Relaxed crystal structures

FeCoP (P-62m), relaxed in PBE:
{"group": "P-62m", "cell": {"a": 5.713, "c": 3.468}, "sites": [["Co", "3f", 0.2583, 0, 0], ["Fe", "3g", 0.6004, 0, 0.5], ["P", "2c", "1/3", "2/3", 0], ["P", "1b", 0, 0, 0.5]]}
